Relaxed structures: Pca21 HfO2(110) on Cmcm BaZnOS(010)

2 cells of HfO2(110) on 3 of BaZnOS(010), with [1-10] along [10-1]; the film is strained by +3.7% and −5.0% in the plane and +1.0% along its normal. The learned potential PET-MAD placed the film on the substrate, for up to three pairs of terminations. DFT then relaxed up to 6 Å on each side of the interface, with the rest of the substrate held and the rest of the film rigid, and the same atoms of each slab alone.

The interface (18 Ba, 40 Hf, 98 O, 18 S and 18 Zn atoms), relaxed in r2SCAN+rVV10:
192
Lattice="3.932 6.0943 0 -7.8639 6.0943 0 0 0 50.4" pbc="T T F"
S -1.967 1.525 6.578
S -5.899 7.619 6.578
S -1.967 7.619 6.578
Zn -0.002 1.521 7.746
Ba -1.965 4.568 7.746
Ba 1.967 4.568 7.746
Zn -3.934 7.616 7.746
Zn -0.002 7.616 7.746
Ba -1.965 10.662 7.746
O -3.936 3.073 9.04
O -0.004 3.073 9.04
O -3.935 6.058 9.03
O -0.003 6.058 9.03
O -3.936 9.168 9.04
O -3.935 12.152 9.03
Zn -3.932 4.57 10.328
Zn 0 4.57 10.328
Zn -3.932 10.664 10.328
Ba -1.962 1.526 10.384
Ba -5.894 7.62 10.384
Ba -1.962 7.62 10.384
S -5.898 4.571 11.524
S -1.966 4.571 11.524
S 1.966 4.571 11.524
S 0 1.524 12.976
S -3.932 7.618 12.976
S 0 7.618 12.976
Ba -3.932 4.571 14.088
Ba 0 4.571 14.088
Ba -3.932 10.665 14.088
Zn -1.966 1.524 14.196
Zn -5.898 7.618 14.196
Zn -1.966 7.618 14.196
O -1.966 3.047 15.459
O 1.966 3.047 15.459
O -5.898 6.094 15.459
O -1.966 6.094 15.459
O 1.966 6.094 15.459
O -1.966 9.142 15.459
Zn -5.898 4.571 16.723
Zn -1.966 4.571 16.723
Zn 1.966 4.571 16.723
Ba 0 1.524 16.831
Ba -3.932 7.618 16.831
Ba 0 7.618 16.831
S -3.932 4.571 17.943
S 0 4.571 17.943
S -3.932 10.665 17.943
S -1.968 7.642 19.371
S 1.97 7.559 19.406
S -5.892 7.657 19.423
Ba -1.964 4.551 20.426
Ba -5.891 4.596 20.49
Ba 1.953 4.571 20.565
Zn -0.005 7.578 20.601
Zn -3.921 7.656 20.619
Zn 0.008 1.536 20.664
O -0.072 3.112 21.828
O -3.813 6.103 21.825
O -0.014 9.125 21.803
O -7.844 6.087 21.865
O -0.121 6.088 21.933
O -3.866 9.153 21.95
Zn -3.882 4.546 23.022
Zn -0.145 4.516 23.176
Ba -1.965 7.559 23.186
Zn -3.851 10.738 23.161
Ba -1.989 1.557 23.285
Ba -5.781 7.632 23.382
S -5.761 4.584 24.3
S 1.921 4.635 24.252
S -2.114 4.494 24.481
O 0.036 1.812 24.735
O -3.806 7.191 25.666
O -0.335 8.166 26.229
Hf -4.067 5.265 26.469
Hf -0.154 1.625 26.602
O -3.959 11.698 26.566
O 1.869 7.041 26.661
Hf 2.008 4.937 26.777
Hf -2.205 8.011 26.797
O 1.631 2.884 26.918
O -1.866 10.135 27.041
O -2.184 5.959 27.073
Hf 0.734 8.115 28.005
O -3.343 4.084 28.108
O 0.506 5.241 28.084
O -1.097 2.899 28.212
O -4.93 6.088 28.27
O -3.415 8.443 28.339
Hf -3.003 11.154 28.331
O -7.158 7.143 28.427
Hf -1.39 4.94 28.587
Hf -5.361 8.185 28.621
O -1.056 7.532 28.736
O -4.973 10.467 28.693
O 1.767 6.981 29.527
O -2.075 10.057 29.771
Hf -0.442 1.908 30.06
Hf -4.255 4.948 30.103
Hf 1.579 5.081 30.205
O -2.366 5.811 30.247
Hf -2.402 8.08 30.212
O 1.512 2.778 30.29
O -0.359 4.388 30.427
O -3.454 3.126 30.456
O -7.668 6.084 30.492
O -4.34 7.391 30.472
O -1.204 2.012 31.903
O 2.668 4.485 31.887
O -5.136 5.059 31.903
O -1.263 7.532 31.887
O 0.812 6.154 32.016
O -3.12 9.202 32.016
Hf -1.194 5.39 32.11
Hf -5.126 8.438 32.11
Hf 0.711 8.308 32.254
Hf -3.221 11.355 32.254
O -2.72 4.238 32.744
O -6.652 7.285 32.744
O 0.015 4.004 33.206
O -3.917 7.051 33.206
Hf 1.649 5.209 33.717
Hf -2.283 8.256 33.717
Hf -0.317 2.095 33.841
Hf -4.249 5.142 33.841
O 3.565 5.87 33.997
O -0.367 8.917 33.997
O -1.463 6.262 34.069
O 1.663 7.511 34.115
O -5.395 9.309 34.069
O -2.269 10.559 34.115
O 0.782 1.562 35.54
O -3.15 4.609 35.54
O 0.842 5.183 35.555
O -3.09 8.23 35.555
O -1.074 3.231 35.669
O -5.006 6.278 35.669
Hf -3.08 2.467 35.763
Hf -7.012 5.514 35.763
Hf -1.175 5.385 35.906
Hf -5.107 8.432 35.906
O -0.675 7.409 36.397
O -4.607 10.456 36.397
O 2.06 7.175 36.859
O -1.871 10.222 36.859
Hf -0.237 2.285 37.369
Hf -4.169 5.332 37.369
Hf 1.729 5.266 37.493
Hf -2.203 8.313 37.493
O 1.679 2.946 37.65
O -2.253 5.993 37.65
O -3.349 3.339 37.721
O -7.281 6.386 37.721
O -0.223 4.588 37.767
O -4.155 7.635 37.767
O -1.032 2.254 39.225
O 2.835 4.73 39.191
O -4.964 5.301 39.225
O -1.097 7.777 39.191
O 0.973 6.408 39.308
O -2.959 9.455 39.308
Hf -1.035 5.618 39.389
Hf -4.967 8.665 39.389
Hf -3.032 2.481 39.536
Hf -6.964 5.528 39.536
O -2.53 4.49 40.099
O -6.462 7.537 40.099
O 0.221 4.209 40.464
O -3.711 7.256 40.464
Hf 1.783 5.453 41.017
Hf -2.149 8.5 41.017
Hf -0.143 2.378 41.313
Hf -4.075 5.425 41.313
O 3.721 6.14 41.298
O -0.211 9.187 41.298
O -1.196 6.508 41.354
O -5.128 9.556 41.354
O 1.812 7.711 41.46
O -2.12 10.758 41.46
O 1.029 5.253 42.817
O -2.902 8.3 42.817
Hf -2.949 2.78 42.915
O -1.01 3.454 42.925
Hf -6.881 5.827 42.915
O -4.942 6.501 42.925
O 0.946 1.81 42.991
O -2.986 4.857 42.991
Hf -0.853 5.684 43.077
Hf -4.785 8.731 43.077
O -0.134 7.475 43.83
O -4.066 10.523 43.83

The strained slab of Pca21 HfO2(110) alone (40 Hf and 80 O atoms), relaxed in r2SCAN+rVV10:
120
Lattice="3.932 6.0943 0 -7.8639 6.0943 0 0 0 32" pbc="T T F"
O 0.146 3.336 6.927
O -3.791 6.381 6.926
Hf 1.6 4.444 7.777
Hf -2.339 7.493 7.774
O 1.39 7.742 7.815
O -2.543 10.785 7.818
Hf -0.643 1.835 7.95
Hf -4.577 4.88 7.951
O 3.111 5.828 7.974
O -0.822 8.873 7.976
O -1.32 5.91 8.068
O -5.247 8.953 8.067
O 0.676 1.334 9.455
O -3.256 4.38 9.455
O 0.738 4.732 9.486
O -3.193 7.777 9.487
Hf 0.622 8.33 9.554
Hf -3.31 11.379 9.555
O -1.234 2.952 9.652
O -5.166 5.999 9.652
Hf -1.297 5.092 9.905
Hf -5.228 8.138 9.907
O -0.785 7.122 10.355
O -4.719 10.171 10.352
O 1.91 6.882 10.687
O -2.024 9.929 10.688
Hf -0.399 1.97 11.342
Hf -4.331 5.016 11.342
Hf 1.614 5.011 11.441
Hf -2.317 8.058 11.441
O 1.514 2.679 11.609
O -2.418 5.726 11.608
O -3.527 3.081 11.659
O -0.344 4.359 11.719
O -7.459 6.129 11.659
O -4.276 7.407 11.719
O 2.67 4.482 13.142
O -1.262 7.529 13.142
O -1.202 2.009 13.157
O -5.134 5.056 13.157
O 0.814 6.152 13.271
O -3.118 9.199 13.271
Hf -1.192 5.387 13.365
Hf -5.124 8.435 13.365
Hf 0.713 8.305 13.508
Hf -3.219 11.352 13.508
O -2.718 4.236 13.999
O -6.65 7.283 13.999
O 0.017 4.001 14.461
O -3.915 7.048 14.461
Hf 1.651 5.206 14.972
Hf -2.281 8.253 14.972
Hf -0.315 2.092 15.095
Hf -4.247 5.139 15.095
O 3.567 5.867 15.252
O -1.461 6.259 15.323
O -0.365 8.914 15.252
O -5.393 9.306 15.323
O 1.665 7.509 15.369
O -2.267 10.556 15.369
O 0.784 1.559 16.794
O -3.148 4.606 16.794
O 0.844 5.18 16.81
O -3.088 8.227 16.81
O -1.072 3.228 16.923
O -5.004 6.275 16.923
Hf -3.078 2.464 17.017
Hf -7.01 5.511 17.017
Hf -1.173 5.382 17.16
Hf -5.105 8.429 17.16
O -0.673 7.406 17.651
O -4.605 10.454 17.651
O 2.062 7.172 18.113
O -1.87 10.219 18.113
Hf -0.235 2.282 18.624
Hf -4.167 5.33 18.624
Hf 1.73 5.263 18.748
Hf -2.201 8.31 18.748
O 1.681 2.943 18.904
O -2.251 5.99 18.904
O -3.347 3.336 18.976
O -0.222 4.585 19.022
O -7.279 6.383 18.976
O -4.153 7.632 19.022
O 2.837 4.727 20.445
O -1.095 7.774 20.445
O -1.03 2.251 20.479
O -4.962 5.298 20.479
Hf -1.033 5.615 20.643
O 0.975 6.405 20.562
Hf -4.965 8.662 20.643
O -2.957 9.452 20.562
Hf -3.03 2.478 20.79
Hf -6.962 5.525 20.79
O -2.528 4.487 21.354
O -6.46 7.534 21.354
O 0.223 4.207 21.719
O -3.709 7.254 21.719
Hf 1.785 5.45 22.271
Hf -2.147 8.497 22.271
Hf -0.141 2.375 22.567
Hf -4.073 5.423 22.567
O 3.723 6.137 22.552
O -1.194 6.506 22.609
O -0.209 9.184 22.552
O -5.126 9.553 22.609
O 1.814 7.708 22.715
O -2.118 10.755 22.715
O 1.031 5.25 24.071
O -2.901 8.297 24.071
O 0.948 1.807 24.245
Hf -2.947 2.777 24.169
O -1.008 3.451 24.179
O -2.984 4.854 24.245
Hf -6.879 5.824 24.169
O -4.94 6.498 24.179
Hf -0.851 5.681 24.331
Hf -4.783 8.728 24.331
O -0.132 7.472 25.084
O -4.064 10.52 25.084

The interface (18 Ba, 40 Hf, 98 O, 18 S and 18 Zn atoms), relaxed in r2SCAN+rVV10:
192
Lattice="3.932 6.0943 0 -7.8639 6.0943 0 0 0 50.4" pbc="T T F"
S -1.967 1.525 6.957
S -5.899 7.619 6.957
S -1.967 7.619 6.957
Zn -0.002 1.521 8.124
Ba -1.965 4.568 8.125
Ba 1.967 4.568 8.125
Zn -3.934 7.616 8.124
Zn -0.002 7.616 8.124
Ba -1.965 10.662 8.125
O -3.936 3.073 9.419
O -0.004 3.073 9.419
O -3.935 6.058 9.408
O -0.003 6.058 9.408
O -3.936 9.168 9.419
O -3.935 12.152 9.408
Zn -3.932 4.57 10.707
Zn 0 4.57 10.707
Zn -3.932 10.664 10.707
Ba -1.962 1.526 10.763
Ba -5.894 7.62 10.763
Ba -1.962 7.62 10.763
S -5.898 4.571 11.902
S -1.966 4.571 11.902
S 1.966 4.571 11.902
S 0 1.524 13.354
S -3.932 7.618 13.354
S 0 7.618 13.354
Ba -3.932 4.571 14.466
Ba 0 4.571 14.466
Ba -3.932 10.665 14.466
Zn -1.966 1.524 14.574
Zn -5.898 7.618 14.574
Zn -1.966 7.618 14.574
O -1.966 3.047 15.838
O 1.966 3.047 15.838
O -5.898 6.094 15.838
O -1.966 6.094 15.838
O 1.966 6.094 15.838
O -1.966 9.142 15.838
Zn -5.898 4.571 17.101
Zn -1.966 4.571 17.101
Zn 1.966 4.571 17.101
Ba 0 1.524 17.209
Ba -3.932 7.618 17.209
Ba 0 7.618 17.209
S -3.932 4.571 18.321
S 0 4.571 18.321
S -3.932 10.665 18.321
S 2.057 7.545 19.731
S -1.935 7.615 19.819
S -6.053 7.687 19.835
Ba -1.939 4.479 20.821
Ba -5.913 4.621 20.813
Zn -4.054 7.623 20.9
Ba 2.01 4.582 20.971
Zn 0.175 7.578 20.971
Zn -0.11 1.5 21.274
O 0.013 6.006 22.13
O -4.042 6.088 22.145
O -3.862 9.155 22.111
O -3.729 2.973 22.295
O -7.732 6.008 22.41
O -0.44 2.907 22.568
Ba -1.968 7.674 23.167
Zn -3.849 4.617 23.392
Zn -0.09 4.606 23.485
Zn -3.865 10.494 23.545
Ba -5.974 7.24 23.948
Ba -2.233 1.854 24.317
S 1.914 4.175 24.467
S -1.785 10.323 24.609
S -2.005 5.11 24.697
O -6.773 6.563 26.382
O -2.91 3.133 26.589
O -2.919 8.505 26.594
O 1.33 5.96 26.697
O -0.761 7.383 26.838
Hf -2.62 6.535 26.898
Hf 1.305 3.854 27.034
Hf -0.919 9.44 26.966
O -0.39 2.625 27.123
O -4.345 5.471 27.063
O -4.587 10.52 27.181
Hf 3.276 6.48 27.254
O -5.585 8.372 27.949
O -1.485 5.256 27.971
Hf -1.897 3.322 28.409
Hf -5.613 6.408 28.365
Hf 0.17 6.565 28.457
Hf -3.767 9.285 28.511
O -1.943 10.214 28.62
O 0.887 4.579 28.844
O -3.259 7.262 28.779
O 2.075 7.256 28.838
O -7.527 6.064 28.924
O 0.067 8.817 28.864
O -0.778 2.955 30.246
O -4.799 5.894 30.252
O -0.755 6.537 30.283
O -4.661 9.623 30.267
O -2.677 4.558 30.446
Hf -4.662 3.793 30.516
Hf -0.664 0.815 30.577
O -6.562 7.7 30.579
Hf 1.183 3.679 30.702
Hf -2.758 6.626 30.718
O -2.315 8.736 30.994
O 1.696 5.734 31.149
O 0.467 8.522 31.628
O -3.442 11.558 31.64
Hf -1.803 3.63 32.129
Hf -5.735 6.677 32.129
Hf 0.163 6.61 32.253
Hf -3.769 9.658 32.253
O 0.114 4.29 32.409
O -3.818 7.338 32.409
O -0.983 1.636 32.481
O -4.915 4.683 32.481
O -1.789 5.932 32.527
O -5.721 8.979 32.527
O -2.61 3.604 33.967
O 1.263 6.077 33.952
O -6.542 6.651 33.967
O -2.669 9.124 33.952
O -0.594 7.746 34.081
O -4.526 10.793 34.081
Hf 1.332 3.935 34.175
Hf -2.6 6.982 34.175
Hf -0.695 0.758 34.318
Hf -4.627 3.805 34.318
O -0.194 2.783 34.809
O -4.126 5.83 34.809
O -1.391 5.596 35.271
O -5.323 8.643 35.271
Hf 0.243 6.801 35.782
Hf -3.689 9.848 35.782
Hf -1.723 3.687 35.905
Hf -5.655 6.734 35.905
O 1.063 4.807 36.133
O 2.159 7.461 36.062
O -2.869 7.854 36.133
O -1.772 10.508 36.062
O -3.675 3.009 36.179
O -7.607 6.056 36.179
O -0.624 3.153 37.604
O -4.556 6.201 37.604
O -0.564 6.775 37.62
O -4.496 9.822 37.62
O -2.48 4.823 37.733
O -6.412 7.87 37.733
Hf -0.554 1.012 37.827
Hf -4.486 4.059 37.827
Hf 1.351 3.929 37.971
Hf -2.581 6.976 37.971
O 1.851 5.954 38.461
O -2.081 9.001 38.461
O -3.295 2.682 38.937
O -7.227 5.729 38.937
Hf -1.624 3.855 39.404
Hf -5.556 6.902 39.404
Hf 0.305 6.852 39.534
Hf -3.627 9.899 39.534
O 0.271 4.557 39.703
O -3.661 7.604 39.703
O -0.874 1.858 39.778
O -4.806 4.905 39.778
O -1.631 6.194 39.854
O -5.563 9.241 39.854
O -2.438 3.989 41.252
O 1.396 6.347 41.282
O -6.37 7.037 41.252
O -2.536 9.394 41.282
O -0.467 7.972 41.384
O -4.398 11.019 41.384
Hf 1.448 4.201 41.579
Hf -2.484 7.248 41.579
Hf -0.553 0.99 41.717
Hf -4.485 4.037 41.717
O -0.121 3.019 41.965
O -4.053 6.066 41.965
O -1.501 6.001 42.922
O -5.433 9.048 42.922
Hf -1.588 3.89 43.029
Hf -5.52 6.938 43.029
Hf 0.429 7.027 42.991
Hf -3.503 10.074 42.991
O -1.658 1.669 43.302
O -5.59 4.716 43.302
O 0.766 5.079 43.369
O -3.166 8.126 43.369
O -3.46 3.285 43.454
O -7.392 6.332 43.454

The strained slab of Pca21 HfO2(110) alone (40 Hf and 80 O atoms), relaxed in r2SCAN+rVV10:
120
Lattice="3.932 6.0943 0 -7.8639 6.0943 0 0 0 30.24" pbc="T T F"
O -2.853 3.416 6.723
O 1.154 5.793 6.723
O -6.785 6.463 6.722
O -2.778 8.84 6.723
O -0.769 7.477 6.965
O -4.701 10.524 6.965
O -0.407 2.585 7.243
Hf 1.222 3.802 7.165
O -4.339 5.632 7.242
Hf 3.131 6.489 7.206
Hf -2.71 6.849 7.164
Hf -0.801 9.535 7.206
O -1.564 5.375 8.046
O -5.496 8.422 8.046
Hf -1.877 3.409 8.493
Hf -5.809 6.456 8.492
Hf 0.133 6.56 8.517
Hf -3.799 9.607 8.516
O 2.049 7.248 8.836
O -1.883 10.296 8.836
O 0.842 4.521 8.938
O -3.09 7.568 8.937
O 0.102 8.843 8.965
O -3.83 11.891 8.965
O -0.766 2.908 10.338
O -4.698 5.955 10.338
O -0.714 6.529 10.367
O -4.645 9.577 10.367
O -2.632 4.563 10.523
O -6.564 7.61 10.523
Hf -0.701 0.783 10.628
Hf -4.633 3.831 10.628
Hf 1.202 3.626 10.795
Hf -2.73 6.673 10.795
O 1.702 5.692 11.207
O -2.23 8.739 11.207
O 0.509 8.505 11.7
O -3.423 11.552 11.7
Hf -1.788 3.615 12.2
Hf -5.72 6.663 12.2
Hf 0.177 6.596 12.324
Hf -3.755 9.643 12.324
O 0.128 4.276 12.48
O -3.804 7.323 12.48
O -0.969 1.622 12.552
O -4.9 4.669 12.552
O -1.775 5.918 12.598
O -5.707 8.965 12.598
O -2.596 3.59 14.038
O 1.277 6.063 14.023
O -6.527 6.637 14.038
O -2.655 9.11 14.023
Hf 1.347 3.921 14.246
Hf -2.585 6.968 14.246
O -0.58 7.732 14.152
O -4.512 10.779 14.152
Hf -0.681 0.744 14.389
Hf -4.613 3.791 14.389
O -0.18 2.769 14.88
O -4.112 5.816 14.88
O -1.377 5.581 15.342
O -5.309 8.629 15.342
Hf 0.257 6.786 15.853
Hf -3.675 9.834 15.853
Hf -1.709 3.673 15.977
Hf -5.641 6.72 15.977
O 2.174 7.447 16.133
O -1.758 10.494 16.133
O 1.077 4.793 16.204
O -2.855 7.84 16.204
O -3.661 2.995 16.25
O -7.593 6.042 16.25
O -0.609 3.139 17.675
O -4.541 6.186 17.675
O -0.55 6.761 17.691
O -4.482 9.808 17.691
O -2.466 4.809 17.805
O -6.398 7.856 17.805
Hf -0.54 0.997 17.898
Hf -4.472 4.045 17.898
Hf 1.365 3.915 18.042
Hf -2.567 6.962 18.042
O 1.866 5.94 18.533
O -2.066 8.987 18.533
O -3.281 2.668 19.008
O -7.213 5.715 19.008
Hf -1.61 3.841 19.475
Hf -5.542 6.888 19.475
Hf 0.319 6.838 19.605
Hf -3.613 9.885 19.605
O -0.86 1.843 19.849
O 0.286 4.543 19.774
O -4.792 4.891 19.849
O -3.646 7.59 19.774
O -1.617 6.18 19.925
O -5.549 9.227 19.925
O -2.424 3.975 21.323
O -6.356 7.022 21.323
O 1.41 6.333 21.353
O -2.522 9.38 21.353
O -0.452 7.957 21.455
O -4.384 11.005 21.455
Hf 1.462 4.187 21.65
Hf -2.47 7.234 21.65
Hf -0.538 0.976 21.789
Hf -4.47 4.023 21.789
O -0.106 3.005 22.036
O -4.038 6.052 22.036
O -1.486 5.987 22.993
O -5.418 9.034 22.993
Hf -1.573 3.876 23.1
Hf -5.505 6.923 23.1
Hf 0.443 7.013 23.062
Hf -3.489 10.06 23.062
O -1.644 1.654 23.373
O -5.576 4.702 23.373
O 0.78 5.065 23.44
O -3.151 8.112 23.44
O -3.446 3.27 23.526
O -7.378 6.318 23.526
